Orthorhombic Pd2CdAuZn from first principles

Pd2CdAuZn was built from Pd2Au2Zn (I4/mmm; itself a constructed crystal) by replacing 50% of the Au by Ag in an ordered pattern, then replacing Ag by Cd.

Method
The geometry is from r2SCAN (500 eV cutoff) under symmetry constraints. Values from the hybrid HSE06, PBEsol and the machine-learned potential PET-OMat-S follow a separate relaxation.

Computing times, on virtual CPUs of a shared AMD EPYC server
Method | k-points | One run
r2SCAN | 8×7×7 | 2.1 min on 1 CPU
PBEsol | 8×7×7 | 76 s on 1 CPU
HSE06 | 8×7×7 | 87 s on 12 CPUs
HSE12s | 8×7×7 | 93 s on 12 CPUs
PET-OMat-S | n/a | under 1 s on 1 CPU
One run is the wall time to compute the 10-atom cell from scratch, at fixed geometry with those k-points, plus any analysis of its bands, orbitals and charges, which differs between methods.

HSE06 tends to make a metal's bands too wide and its moments too large, so a GGA is often nearer to measurement. The density of states is a broadened average over interpolated bands, and can be 20% or more from the value at the Fermi level itself.

Properties
Property | r2SCAN | HSE06 | PBEsol | PET-OMat-S
Formation energy (eV/atom) | −0.445 | −0.532 | −0.415 | −0.411
Volume per atom (Å³) | 15.92 | 16.10 | 15.53 | 16.51
Bulk modulus (GPa) | n/a | n/a | 150 | 115
Density of states at E_F (states/eV per atom) | 0.27 | 0.24 | 0.28 | n/a
Shear modulus (GPa) | n/a | n/a | 48 | 34
Debye temperature from elasticity (K) | n/a | n/a | 262 | 222
Highest phonon at Γ (cm⁻¹) | n/a | n/a | 225 | 208

It has no band gap in r2SCAN. It has none in HSE06 or HSE12s either.

Stability
At 0 K, PBEsol finds no imaginary vibration at the zone centre.

Structure
The crystal is orthorhombic (Cmcm). Its primitive cell in extended XYZ format, in Å:
10
Lattice="-2.9313 2.9313 0 -2.9091 -2.9091 0 1.4545 1.4545 9.3337" pbc="T T T"
Zn -1.455 -1.455 9.325
Zn -2.92 0.011 0.009
Pd 0 0 7.754
Pd -2.92 0.011 7.745
Pd -1.466 1.466 1.58
Pd -1.455 -1.455 1.588
Cd 0 0 3.516
Cd -1.466 1.466 5.817
Au -2.92 0.011 3.618
Au -1.455 -1.455 5.715